Relaxed point defects in P2S3 (P21/c)

Each is one defect in a periodic cell, named by the atoms that it adds and removes. Nearby atoms may have rearranged, and its site needn't be the most stable one. Unless it was free, the lattice is the bulk crystal's, which may come from another functional.

As in place of one P atom (AsP31S48, charge -4), relaxed in HSE06:
80
Lattice="-4.3182 0 -11.1581 0 -11.9927 0 -13.9834 0 0.1037" pbc="T T T"
P -13.786 -11.626 -10.871
S -8.711 -4.313 -10.674
P -6.257 -11.34 -10.542
S -15.803 -4.234 -10.409
S -11.105 -10.34 -10.186
S -4.356 -10.586 -10.041
S -11.779 -4.761 -9.859
S -4.835 -4.812 -9.667
P -13.414 -1.448 -9.617
S -14.511 -10.221 -9.45
P -6.293 -1.378 -9.527
S -7.504 -10.178 -9.267
P -9.808 -5.037 -9.274
P -16.848 -5.033 -9.01
S -9.471 -7.04 -8.859
S -11.444 -1.428 -8.936
S -16.393 -7.047 -8.662
S -4.376 -1.478 -8.681
P -10.718 -11.451 -8.556
P -13.145 -5.479 -8.383
P -3.826 -11.515 -8.258
P -6.239 -5.485 -8.146
S -12.608 -7.438 -7.963
S -14.527 -1.049 -7.881
S -5.505 -7.454 -7.756
S -7.516 -1.042 -7.815
P -14.087 -11.02 -7.564
P -7.169 -11.032 -7.407
S -9.444 -4.176 -7.425
P -10.683 -7.352 -7.133
S -16.46 -4.204 -7.127
S -12.106 -10.775 -7.035
P -3.548 -7.437 -7.042
S -5.201 -10.771 -6.807
S -12.585 -4.548 -6.612
S -5.895 -4.406 -6.499
S -15.108 -10.21 -6.158
P -10.683 -5.317 -6.128
S -8.273 -10.286 -6.027
P -3.207 -5.6 -5.805
P -15.091 -6.414 -5.227
S -3.037 -1.519 -5.133
P -7.646 -6.624 -4.958
S -10.137 -1.838 -4.87
S -12.412 -7.563 -4.556
S -5.756 -7.423 -4.471
S -6.076 -1.167 -4.283
P -14.798 -4.573 -3.977
P -7.602 -4.581 -3.982
S -13.169 -1.176 -4.043
S -1.822 -7.836 -3.923
P -4.106 -0.797 -3.715
S -8.908 -7.719 -3.649
P -11.198 -1.021 -3.483
S -3.79 -10.816 -3.279
S -12.837 -4.523 -3.287
S -10.716 -11.011 -3.134
S -5.676 -4.53 -3.145
P -12.083 -6.484 -2.909
P -7.468 -0.501 -2.823
P -5.168 -6.495 -2.709
P -14.555 -0.507 -2.494
S -7.035 -10.529 -2.364
S -1.943 -5.005 -2.361
S -8.815 -4.853 -2.246
S -13.81 -10.534 -2.109
P -1.457 -7.011 -2.035
S -3.723 -1.75 -1.896
P -8.514 -6.858 -1.803
S -10.831 -1.863 -1.6
P -11.853 -10.595 -1.414
S -13.471 -7.174 -1.368
As -5.047 -10.534 -1.314
S -6.542 -7.18 -1.229
S -6.915 -1.48 -1.071
S -14.207 -1.583 -0.846
S -2.521 -7.838 -0.653
P -5.004 -0.783 -0.538
S -9.597 -7.558 -0.391
P -11.56 -0.46 -0.181

Hf in place of one P atom (HfP31S48, charge +1), loosely relaxed in r2SCAN+rVV10:
80
Lattice="-4.3182 0 -11.1581 0 -11.9927 0 -13.9834 0 0.1037" pbc="T T T"
S -8.741 -4.326 -10.756
S -15.671 -4.29 -10.675
P -13.466 -11.261 -10.575
P -6.005 -11.17 -10.433
S -4.072 -10.295 -10.184
S -11.573 -10.505 -9.977
S -11.814 -4.768 -9.876
S -4.757 -4.751 -9.916
P -13.53 -1.35 -9.579
P -6.002 -1.301 -9.426
P -16.75 -5.019 -9.259
P -9.811 -5.045 -9.335
S -14.745 -10.151 -9.208
S -7.311 -10.145 -9.168
S -9.426 -7.065 -8.87
S -16.403 -7.042 -8.79
S -4.024 -1.615 -8.741
S -11.655 -1.461 -8.638
P -13.175 -5.491 -8.375
P -6.139 -5.412 -8.41
P -11.006 -11.497 -8.215
Hf -3.297 -11.408 -8.204
S -12.596 -7.455 -7.934
S -5.598 -7.386 -7.945
S -14.783 -0.996 -7.808
S -7.2 -1.063 -7.722
S -9.409 -4.162 -7.471
P -14.268 -11.006 -7.354
S -16.304 -4.185 -7.367
P -6.985 -11.005 -7.265
P -10.632 -7.355 -7.156
P -3.641 -7.301 -7.18
S -12.373 -10.725 -6.663
S -5.002 -10.67 -6.686
S -12.598 -4.554 -6.585
S -5.539 -4.455 -6.638
S -15.689 -10.367 -6.155
P -10.638 -5.264 -6.151
P -3.611 -5.222 -6.166
S -8.237 -10.337 -5.968
S -10.159 -1.668 -5.303
S -3.021 -1.726 -5.049
P -14.68 -6.732 -4.866
P -7.689 -6.72 -4.909
S -5.733 -7.431 -4.469
S -12.737 -7.489 -4.434
S -13.205 -1.355 -4.253
S -6.086 -1.215 -4.279
P -7.717 -4.646 -3.869
P -14.656 -4.666 -3.821
P -11.19 -0.968 -3.843
S -1.95 -7.833 -3.683
P -4.117 -0.966 -3.65
S -8.925 -7.849 -3.621
S -10.86 -10.922 -3.456
S -3.719 -10.95 -3.17
S -12.691 -4.605 -3.053
S -5.76 -4.534 -3.093
P -7.527 -0.446 -2.885
P -5.167 -6.501 -2.673
P -14.514 -0.641 -2.692
P -12.147 -6.584 -2.627
S -14.016 -10.621 -2.412
S -6.93 -10.494 -2.376
S -8.926 -4.98 -2.16
S -1.888 -4.973 -2.222
S -10.673 -1.786 -1.968
P -1.533 -7.005 -1.788
S -3.806 -1.852 -1.763
P -12.02 -10.591 -1.718
P -8.528 -7.001 -1.735
P -5.01 -10.649 -1.513
S -6.534 -7.259 -1.187
S -13.524 -7.311 -1.147
S -7.057 -1.429 -1.071
S -13.79 -1.476 -0.908
P -11.861 -0.646 -0.649
P -5.109 -0.753 -0.522
S -2.614 -7.746 -0.385
S -9.598 -7.758 -0.322

Hf in place of one P atom (HfP31S48, charge -1), loosely relaxed in r2SCAN+rVV10:
80
Lattice="-4.3182 0 -11.1581 0 -11.9927 0 -13.9834 0 0.1037" pbc="T T T"
S -8.911 -4.312 -10.793
S -15.209 -4.152 -10.832
P -13.285 -11.313 -10.49
P -6.333 -11.289 -10.497
S -4.391 -10.531 -10.092
S -11.355 -10.519 -10.033
S -11.977 -4.758 -9.891
S -4.656 -4.646 -9.913
P -6.295 -1.371 -9.462
P -9.958 -5.046 -9.365
P -13.272 -1.373 -9.445
S -14.56 -10.203 -9.25
S -7.564 -10.174 -9.193
Hf -16.344 -5.107 -9.12
S -9.557 -7.064 -8.914
S -11.32 -1.418 -8.651
S -4.325 -1.433 -8.703
S -16.226 -7.491 -8.623
P -6.045 -5.321 -8.5
P -13.3 -5.499 -8.365
P -3.79 -11.443 -8.301
P -10.774 -11.429 -8.234
S -5.552 -7.313 -8.013
S -12.718 -7.462 -7.915
S -14.509 -1.055 -7.75
S -7.494 -1.054 -7.745
S -9.505 -4.19 -7.499
P -14.167 -11.015 -7.338
P -7.135 -11.016 -7.317
P -10.739 -7.351 -7.189
P -3.613 -7.309 -7.147
S -16.107 -3.985 -7.007
S -12.179 -10.704 -6.776
S -5.143 -10.704 -6.795
S -5.488 -4.423 -6.665
S -12.7 -4.53 -6.589
P -10.743 -5.258 -6.179
P -3.564 -5.203 -6.17
S -15.239 -10.262 -5.933
S -8.206 -10.278 -5.904
S -10.069 -1.647 -5.202
S -3.068 -1.653 -5.14
P -7.645 -6.721 -4.995
P -14.718 -6.711 -4.807
S -5.715 -7.469 -4.517
S -12.758 -7.443 -4.399
S -13.134 -1.227 -4.287
S -6.123 -1.237 -4.279
P -7.661 -4.66 -3.952
P -11.13 -0.948 -3.758
S -8.928 -7.811 -3.714
P -14.704 -4.645 -3.75
P -4.136 -0.925 -3.725
S -1.93 -7.842 -3.595
S -10.762 -10.925 -3.267
S -3.787 -10.898 -3.256
S -5.713 -4.568 -3.15
S -12.73 -4.558 -3.007
P -14.489 -0.55 -2.758
P -7.506 -0.532 -2.795
P -5.158 -6.541 -2.718
P -12.143 -6.527 -2.61
S -13.916 -10.585 -2.29
S -6.966 -10.549 -2.347
S -8.899 -4.942 -2.255
S -1.888 -4.985 -2.124
S -10.72 -1.908 -1.945
S -3.731 -1.802 -1.854
P -8.547 -6.979 -1.821
P -1.498 -7.004 -1.712
P -5.012 -10.626 -1.551
P -11.949 -10.71 -1.524
S -6.562 -7.257 -1.25
S -13.473 -7.288 -1.094
S -13.892 -1.532 -0.998
S -6.927 -1.481 -1.011
P -11.923 -0.839 -0.579
P -4.99 -0.724 -0.55
S -9.615 -7.785 -0.439
S -2.568 -7.759 -0.309

Hf in place of one P atom (HfP31S48, charge -3), loosely relaxed in r2SCAN+rVV10:
80
Lattice="-4.3182 0 -11.1581 0 -11.9927 0 -13.9834 0 0.1037" pbc="T T T"
S -8.528 -4.647 -10.844
S -15.785 -4.273 -10.67
P -6.579 -11.449 -10.598
P -13.169 -11.289 -10.481
S -11.282 -10.453 -9.981
S -4.732 -10.512 -10.049
S -4.82 -4.904 -9.915
S -11.634 -4.621 -9.931
S -8.14 -10.386 -9.822
P -9.68 -5.141 -9.396
P -13.096 -1.322 -9.364
S -14.514 -10.19 -9.267
P -6.528 -1.375 -9.309
P -16.804 -5.05 -9.24
S -9.481 -7.165 -8.882
S -4.481 -1.445 -8.799
S -16.349 -7.046 -8.734
P -13.067 -5.247 -8.456
S -11.17 -1.293 -8.501
P -6.151 -5.639 -8.394
P -3.838 -11.463 -8.341
P -10.711 -11.273 -8.107
S -12.674 -7.258 -8.027
S -5.513 -7.569 -7.9
S -14.434 -1.018 -7.739
S -7.513 -0.818 -7.559
S -9.244 -4.227 -7.538
S -16.438 -4.122 -7.393
P -14.184 -10.964 -7.337
P -6.92 -10.69 -7.188
P -10.729 -7.327 -7.185
P -3.564 -7.344 -7.105
S -12.225 -10.587 -6.732
S -5.627 -4.573 -6.676
S -4.758 -10.884 -6.586
S -12.456 -4.377 -6.647
P -10.56 -5.229 -6.219
P -3.665 -5.231 -6.159
S -15.332 -10.253 -5.977
S -7.938 -10.292 -5.542
S -3.139 -1.937 -5.1
P -7.673 -6.795 -4.968
S -9.929 -1.718 -5.005
P -14.711 -6.726 -4.826
S -12.716 -7.441 -4.579
S -5.703 -7.364 -4.395
S -13.025 -1.294 -4.255
P -7.87 -4.634 -4.151
S -6.098 -1.041 -4.158
P -14.625 -4.66 -3.789
S -8.922 -7.838 -3.643
S -1.886 -7.81 -3.571
P -4.055 -1.079 -3.609
P -11.059 -0.985 -3.64
S -5.986 -4.346 -3.297
S -3.485 -11.133 -3.217
S -10.746 -10.95 -3.173
S -12.607 -4.581 -3.174
P -12.02 -6.571 -2.794
P -14.501 -0.634 -2.822
P -5.234 -6.229 -2.673
P -7.431 -0.315 -2.648
S -13.987 -10.634 -2.384
S -9.118 -4.828 -2.449
S -6.847 -10.383 -2.1
S -1.733 -5.018 -2.133
S -3.798 -2.232 -1.885
P -8.628 -6.789 -1.839
S -10.718 -1.826 -1.741
P -1.39 -7.06 -1.621
P -12.062 -10.687 -1.527
S -3.986 -8.339 -1.396
S -13.264 -7.315 -1.26
S -6.673 -6.992 -1.229
Hf -4.603 -10.54 -1.061
S -6.961 -1.571 -0.979
S -13.961 -1.538 -1.007
P -12.054 -0.763 -0.496
S -9.691 -7.51 -0.395
P -4.938 -1.209 -0.425

Hf in place of one P atom (HfP31S48, charge -2, atomic moments summing to 0.6 μB), loosely relaxed in r2SCAN+rVV10:
80
Lattice="-4.3182 0 -11.1581 0 -11.9927 0 -13.9834 0 0.1037" pbc="T T T"
S -8.549 -4.671 -10.856
S -15.805 -4.261 -10.66
P -6.523 -11.433 -10.609
P -13.143 -11.295 -10.507
S -4.608 -10.568 -10.11
S -11.23 -10.449 -10.003
S -4.837 -4.897 -9.901
S -11.659 -4.628 -9.944
S -7.934 -10.298 -9.661
P -9.708 -5.152 -9.407
P -6.462 -1.427 -9.41
P -13.089 -1.319 -9.373
S -14.464 -10.174 -9.293
P -16.818 -5.048 -9.232
S -9.521 -7.172 -8.873
S -4.44 -1.507 -8.81
S -16.369 -7.052 -8.75
P -13.1 -5.23 -8.464
S -11.166 -1.292 -8.494
P -3.831 -11.523 -8.398
P -6.177 -5.639 -8.391
P -10.698 -11.279 -8.117
S -12.711 -7.237 -8.019
S -5.539 -7.574 -7.915
S -14.414 -0.998 -7.742
S -9.268 -4.229 -7.554
S -7.522 -1.007 -7.638
P -14.153 -10.948 -7.353
S -16.444 -4.14 -7.375
P -6.999 -10.968 -7.219
P -10.768 -7.309 -7.174
P -3.586 -7.364 -7.128
S -4.923 -10.892 -6.694
S -12.192 -10.555 -6.746
S -5.637 -4.597 -6.658
S -12.48 -4.352 -6.663
P -3.674 -5.264 -6.157
P -10.589 -5.206 -6.222
S -15.313 -10.228 -6.005
S -8.015 -10.311 -5.702
S -3.156 -1.814 -5.102
P -7.659 -6.77 -4.977
S -9.894 -1.709 -5.019
P -14.773 -6.694 -4.804
S -12.784 -7.433 -4.585
S -5.705 -7.392 -4.394
S -12.995 -1.268 -4.29
P -7.818 -4.623 -4.129
S -6.119 -1.065 -4.098
P -14.631 -4.612 -3.802
S -8.949 -7.809 -3.689
P -11.031 -0.976 -3.656
P -4.068 -1.022 -3.574
S -1.919 -7.76 -3.503
S -10.706 -10.944 -3.193
S -12.603 -4.563 -3.207
S -5.933 -4.394 -3.247
S -3.581 -11.076 -3.1
P -14.467 -0.59 -2.858
P -12.045 -6.557 -2.82
P -5.238 -6.299 -2.645
P -7.418 -0.367 -2.555
S -9.103 -4.829 -2.457
S -13.939 -10.597 -2.411
S -6.941 -10.379 -2.109
S -1.704 -4.939 -2.122
P -8.649 -6.801 -1.857
S -3.74 -2.195 -1.869
S -10.696 -1.825 -1.759
P -1.373 -6.971 -1.585
P -12.016 -10.669 -1.548
S -4.014 -8.402 -1.174
S -13.263 -7.272 -1.242
S -6.703 -7.047 -1.229
S -13.94 -1.515 -1.048
Hf -4.762 -10.545 -0.95
S -6.86 -1.564 -0.87
P -12.03 -0.751 -0.524
S -9.736 -7.519 -0.431
P -4.822 -1.213 -0.346

Hf in place of one P atom (HfP31S48, atomic moments summing to 0.6 μB), loosely relaxed in r2SCAN+rVV10:
80
Lattice="-4.3182 0 -11.1581 0 -11.9927 0 -13.9834 0 0.1037" pbc="T T T"
S -8.803 -4.347 -10.778
S -15.655 -4.359 -10.676
P -13.581 -11.258 -10.589
P -6.052 -11.23 -10.455
S -4.139 -10.334 -10.283
S -11.718 -10.472 -9.893
S -11.862 -4.822 -9.864
S -4.739 -4.726 -9.917
S -15.03 -10.134 -9.509
P -13.631 -1.302 -9.514
P -5.948 -1.329 -9.405
P -9.853 -5.07 -9.344
S -7.317 -10.19 -9.155
P -16.743 -5.039 -9.245
S -9.443 -7.083 -8.869
S -16.425 -7.06 -8.752
S -3.94 -1.552 -8.77
S -11.727 -1.442 -8.646
P -6.134 -5.362 -8.415
P -13.199 -5.553 -8.347
P -11.031 -11.485 -8.161
Hf -17.127 -11.326 -8.197
S -12.597 -7.508 -7.898
S -5.633 -7.342 -7.939
S -7.105 -1.063 -7.684
S -14.79 -0.803 -7.746
S -9.442 -4.17 -7.492
P -14.131 -10.767 -7.407
S -16.296 -4.175 -7.366
P -6.877 -10.995 -7.254
P -10.624 -7.382 -7.139
P -3.681 -7.273 -7.149
S -4.896 -10.621 -6.735
S -12.611 -4.59 -6.573
S -5.54 -4.399 -6.645
S -12.184 -10.807 -6.49
S -15.645 -10.199 -6.222
P -10.643 -5.28 -6.156
P -3.621 -5.185 -6.166
S -8.127 -10.339 -5.94
S -10.086 -1.753 -5.228
S -3.039 -1.724 -5.055
P -14.687 -6.756 -4.852
P -7.697 -6.708 -4.927
S -5.739 -7.417 -4.488
S -12.748 -7.517 -4.41
S -13.15 -1.417 -4.264
S -6.09 -1.2 -4.277
P -7.717 -4.631 -3.895
P -14.656 -4.683 -3.821
P -11.146 -1.031 -3.799
S -1.96 -7.848 -3.664
P -4.121 -0.964 -3.65
S -8.929 -7.834 -3.638
S -10.819 -10.981 -3.411
S -3.713 -10.952 -3.167
S -5.761 -4.52 -3.115
S -12.694 -4.629 -3.043
P -7.517 -0.441 -2.861
P -5.168 -6.486 -2.695
P -14.499 -0.696 -2.743
P -12.159 -6.607 -2.607
S -14.007 -10.674 -2.484
S -6.916 -10.489 -2.365
S -8.923 -4.963 -2.185
S -1.892 -4.973 -2.221
S -10.682 -1.834 -1.912
P -8.527 -6.984 -1.754
P -1.553 -7.006 -1.776
S -3.8 -1.85 -1.765
P -12.033 -10.637 -1.715
P -4.999 -10.652 -1.502
S -6.531 -7.245 -1.212
S -13.547 -7.324 -1.132
S -7.042 -1.421 -1.055
S -13.819 -1.513 -0.934
P -11.899 -0.679 -0.626
P -5.097 -0.754 -0.508
S -2.644 -7.732 -0.374
S -9.584 -7.754 -0.345

Hf in place of one P atom (HfP31S48, charge +3), loosely relaxed in r2SCAN+rVV10:
80
Lattice="-4.3182 0 -11.1581 0 -11.9927 0 -13.9834 0 0.1037" pbc="T T T"
S -13.085 -7.697 -10.859
S -5.11 -4.146 -10.774
P -6.424 -11.147 -10.567
P -13.258 -11.404 -10.405
S -4.536 -10.236 -10.188
Hf -17.345 -5.946 -10.055
S -11.307 -10.701 -9.937
S -8.082 -4.54 -9.903
S -11.141 -4.967 -9.564
P -13.326 -1.481 -9.361
P -6.263 -1.127 -9.382
S -7.724 -10.037 -9.319
S -5.615 -6.972 -9.17
P -6.105 -4.911 -9.239
S -14.489 -10.257 -9.127
S -16.247 -4.108 -8.844
S -16.466 -7.718 -8.582
S -4.282 -1.032 -8.648
P -9.418 -5.271 -8.489
S -11.38 -1.596 -8.549
P -3.866 -10.995 -8.339
P -12.791 -5.573 -8.265
P -10.78 -11.626 -8.129
S -9.005 -7.208 -7.977
S -14.566 -1.137 -7.676
S -7.479 -0.811 -7.69
S -12.312 -7.516 -7.607
P -4.016 -6.932 -7.547
P -7.257 -10.737 -7.388
P -3.492 -4.708 -7.404
S -5.569 -4.083 -7.411
P -14.144 -11.119 -7.239
S -5.281 -10.296 -6.862
S -9.201 -4.124 -6.812
S -12.159 -10.851 -6.66
P -10.548 -7.332 -6.463
S -12.498 -4.476 -6.48
S -8.424 -10.007 -6.038
S -15.258 -10.409 -5.833
P -10.668 -5.174 -5.644
S -10.063 -1.703 -5.063
S -3.029 -1.974 -5.029
S -6.371 -7.554 -4.822
P -14.383 -6.912 -4.804
P -8.235 -6.618 -4.558
S -6.12 -1.391 -4.252
S -13.133 -1.26 -4.202
P -14.862 -4.72 -4.094
S -1.871 -8.005 -3.888
S -12.463 -7.355 -3.924
P -4.132 -1.164 -3.668
P -7.705 -4.575 -3.587
P -11.136 -0.987 -3.637
S -5.603 -4.709 -3.507
S -3.768 -11.122 -3.264
P -5.202 -6.758 -3.283
S -10.692 -10.972 -3.228
S -9.164 -7.7 -3.019
S -13.146 -4.283 -2.889
P -7.506 -0.669 -2.755
P -14.504 -0.426 -2.761
S -2.341 -4.972 -2.685
S -13.857 -10.46 -2.391
S -6.942 -10.685 -2.345
P -12.683 -6.167 -2.218
P -2.069 -6.956 -2.078
S -3.742 -1.972 -1.759
S -10.778 -1.844 -1.742
P -4.982 -10.78 -1.566
P -11.919 -10.577 -1.554
S -8.364 -4.863 -1.606
S -6.105 -7.401 -1.435
P -8.124 -6.945 -1.352
S -14.09 -7.212 -1.1
S -6.929 -1.578 -0.951
S -13.954 -1.264 -0.908
S -11.315 -6.029 -0.754
S -3.158 -7.716 -0.704
P -4.988 -0.832 -0.492
P -11.971 -0.637 -0.475

Hf in place of one P atom (HfP31S48, atomic moments summing to 0.6 μB), loosely relaxed in HSE06:
80
Lattice="-4.3182 0 -11.1581 0 -11.9927 0 -13.9834 0 0.1037" pbc="T T T"
S -8.764 -4.322 -10.763
P -13.29 -11.305 -10.471
P -6.332 -11.269 -10.484
S -14.933 -4.297 -10.544
S -4.394 -10.549 -10.071
S -11.386 -10.498 -10.041
S -11.828 -4.664 -10
S -4.827 -4.671 -9.942
P -6.334 -1.33 -9.466
P -9.863 -5.02 -9.371
P -13.238 -1.325 -9.396
S -14.568 -10.2 -9.235
S -7.55 -10.144 -9.196
Hf -16.559 -5.136 -9.072
S -9.595 -7.035 -8.936
S -4.386 -1.437 -8.696
P -13.227 -5.348 -8.581
S -11.303 -1.338 -8.603
S -16.214 -7.45 -8.549
P -6.089 -5.397 -8.427
P -3.821 -11.468 -8.286
P -10.802 -11.345 -8.225
S -12.811 -7.34 -8.132
S -5.538 -7.361 -7.993
S -7.525 -1.016 -7.757
S -14.476 -1.014 -7.72
S -9.523 -4.158 -7.507
P -14.167 -10.982 -7.34
P -7.144 -11.001 -7.34
P -10.888 -7.274 -7.299
P -3.629 -7.313 -7.097
S -16.138 -4.04 -6.99
S -5.161 -10.721 -6.805
S -12.199 -10.632 -6.783
S -12.766 -4.43 -6.759
S -5.497 -4.46 -6.652
P -10.861 -5.208 -6.287
P -3.591 -5.234 -6.14
S -8.212 -10.269 -5.929
S -15.251 -10.246 -5.945
S -10.078 -1.732 -5.103
S -3.087 -1.669 -5.113
P -7.635 -6.732 -4.987
P -14.786 -6.716 -4.826
S -5.724 -7.466 -4.497
S -12.83 -7.445 -4.52
S -13.13 -1.273 -4.237
S -6.133 -1.266 -4.242
P -7.643 -4.683 -3.966
P -14.732 -4.673 -3.782
S -8.918 -7.837 -3.741
P -11.147 -1.019 -3.684
P -4.156 -0.948 -3.702
S -1.943 -7.852 -3.59
S -3.81 -10.932 -3.27
S -10.754 -11.016 -3.224
S -12.744 -4.59 -3.115
S -5.731 -4.593 -3.119
P -12.159 -6.555 -2.752
P -7.493 -0.565 -2.764
P -5.197 -6.559 -2.691
P -14.475 -0.556 -2.746
S -13.896 -10.599 -2.301
S -6.961 -10.588 -2.345
S -8.9 -4.981 -2.3
S -1.863 -4.996 -2.136
P -8.561 -6.994 -1.87
S -10.756 -1.914 -1.836
S -3.736 -1.806 -1.849
P -1.467 -7.002 -1.748
P -5.015 -10.647 -1.568
P -11.956 -10.727 -1.52
S -6.601 -7.289 -1.263
S -13.432 -7.284 -1.202
S -13.915 -1.501 -0.967
S -6.894 -1.468 -0.976
P -4.972 -0.709 -0.554
S -9.66 -7.761 -0.5
P -11.972 -0.803 -0.535
S -2.485 -7.751 -0.316

Hf in place of one P atom (HfP31S48, charge -1), loosely relaxed in HSE06:
80
Lattice="-4.3182 0 -11.1581 0 -11.9927 0 -13.9834 0 0.1037" pbc="T T T"
S -8.917 -4.31 -10.76
S -15.23 -4.137 -10.813
P -13.276 -11.311 -10.486
P -6.325 -11.283 -10.49
S -4.396 -10.537 -10.094
S -11.359 -10.538 -10.042
S -11.969 -4.754 -9.858
S -4.755 -4.621 -9.944
P -13.27 -1.353 -9.452
P -6.294 -1.341 -9.466
P -9.97 -5.034 -9.337
S -14.533 -10.193 -9.243
S -7.546 -10.162 -9.202
Hf -16.433 -5.074 -9.147
S -9.568 -7.033 -8.903
S -11.335 -1.408 -8.651
S -4.341 -1.415 -8.708
S -16.217 -7.45 -8.637
P -6.049 -5.331 -8.469
P -3.804 -11.437 -8.307
P -13.28 -5.492 -8.344
P -10.794 -11.432 -8.242
S -5.528 -7.309 -8.024
S -12.695 -7.444 -7.909
S -14.493 -1.031 -7.765
S -7.484 -1.027 -7.755
S -9.515 -4.174 -7.492
P -14.147 -11.01 -7.359
P -7.126 -11.008 -7.344
P -10.735 -7.327 -7.181
P -3.599 -7.288 -7.169
S -16.097 -3.991 -7.006
S -12.173 -10.702 -6.794
S -5.145 -10.7 -6.822
S -5.456 -4.437 -6.664
S -12.674 -4.549 -6.575
P -10.729 -5.264 -6.181
P -3.541 -5.213 -6.189
S -15.216 -10.275 -5.953
S -8.197 -10.278 -5.935
S -10.083 -1.651 -5.176
S -3.085 -1.656 -5.106
P -7.656 -6.717 -4.973
P -14.698 -6.717 -4.803
S -5.734 -7.446 -4.519
S -12.755 -7.437 -4.391
S -13.132 -1.238 -4.266
S -6.128 -1.234 -4.251
P -7.664 -4.677 -3.938
P -14.701 -4.676 -3.762
S -8.913 -7.827 -3.704
P -11.142 -0.961 -3.735
P -4.151 -0.936 -3.696
S -1.91 -7.85 -3.607
S -10.768 -10.96 -3.256
S -3.798 -10.924 -3.244
S -5.731 -4.577 -3.141
S -12.748 -4.572 -3.01
P -7.496 -0.535 -2.781
P -5.179 -6.539 -2.723
P -14.465 -0.56 -2.749
P -12.158 -6.525 -2.608
S -13.898 -10.604 -2.289
S -6.952 -10.566 -2.339
S -8.888 -4.975 -2.248
S -1.886 -5.002 -2.147
S -10.736 -1.916 -1.936
P -8.531 -6.989 -1.834
S -3.749 -1.813 -1.847
P -1.497 -7.006 -1.745
P -11.949 -10.738 -1.525
P -5.013 -10.653 -1.547
S -6.555 -7.27 -1.268
S -13.488 -7.279 -1.118
S -13.878 -1.527 -0.994
S -6.918 -1.469 -1.003
P -11.926 -0.84 -0.583
P -4.995 -0.724 -0.554
S -9.593 -7.783 -0.453
S -2.568 -7.758 -0.351

Hf in place of one P atom (HfP31S48, charge +3), relaxed in HSE06:
80
Lattice="-4.3182 0 -11.1581 0 -11.9927 0 -13.9834 0 0.1037" pbc="T T T"
S -13.064 -7.654 -10.87
S -5.14 -4.142 -10.757
P -6.41 -11.158 -10.552
P -13.262 -11.399 -10.395
S -4.536 -10.262 -10.179
Hf -17.367 -5.937 -10.059
S -11.32 -10.711 -9.945
S -8.085 -4.559 -9.874
S -11.11 -4.982 -9.549
P -13.331 -1.451 -9.359
P -6.26 -1.109 -9.367
S -7.708 -10.038 -9.33
S -5.624 -6.951 -9.18
P -6.118 -4.907 -9.228
S -14.47 -10.245 -9.12
S -16.27 -4.114 -8.85
S -16.519 -7.71 -8.588
S -11.396 -1.584 -8.565
S -4.297 -1.021 -8.632
P -9.412 -5.286 -8.454
P -3.882 -10.996 -8.329
P -12.752 -5.582 -8.273
P -10.788 -11.628 -8.146
S -8.999 -7.212 -7.947
S -14.547 -1.102 -7.672
S -7.475 -0.783 -7.688
S -12.275 -7.505 -7.605
P -4.063 -6.914 -7.568
P -7.253 -10.725 -7.414
P -3.509 -4.718 -7.418
S -5.567 -4.087 -7.418
P -14.119 -11.1 -7.252
S -5.291 -10.285 -6.883
S -9.211 -4.131 -6.795
S -12.14 -10.855 -6.683
P -10.532 -7.318 -6.451
S -12.477 -4.49 -6.496
S -8.422 -9.99 -6.078
S -15.219 -10.374 -5.853
P -10.67 -5.181 -5.645
S -3.033 -1.985 -5.003
S -10.087 -1.734 -5.035
S -6.398 -7.537 -4.832
P -14.365 -6.904 -4.783
P -8.246 -6.61 -4.548
S -6.113 -1.405 -4.23
S -13.138 -1.259 -4.175
P -14.842 -4.741 -4.077
S -1.839 -8.008 -3.873
S -12.461 -7.331 -3.902
P -4.135 -1.172 -3.651
P -7.714 -4.595 -3.595
P -11.15 -1.005 -3.617
S -5.626 -4.724 -3.526
S -3.77 -11.147 -3.268
P -5.223 -6.758 -3.305
S -10.693 -11.007 -3.226
S -9.159 -7.687 -3.009
S -13.154 -4.286 -2.871
P -7.486 -0.674 -2.758
S -2.334 -4.999 -2.697
P -14.485 -0.424 -2.744
S -6.928 -10.7 -2.355
S -13.828 -10.474 -2.378
P -12.706 -6.162 -2.206
P -2.057 -6.96 -2.093
S -3.761 -1.977 -1.76
S -10.798 -1.86 -1.742
P -4.983 -10.801 -1.581
P -11.903 -10.609 -1.555
S -8.352 -4.868 -1.615
S -6.109 -7.392 -1.471
P -8.112 -6.928 -1.371
S -14.103 -7.202 -1.098
S -6.923 -1.571 -0.956
S -13.944 -1.264 -0.902
S -11.321 -6.031 -0.764
S -3.175 -7.697 -0.742
P -4.999 -0.828 -0.51
P -11.973 -0.644 -0.487
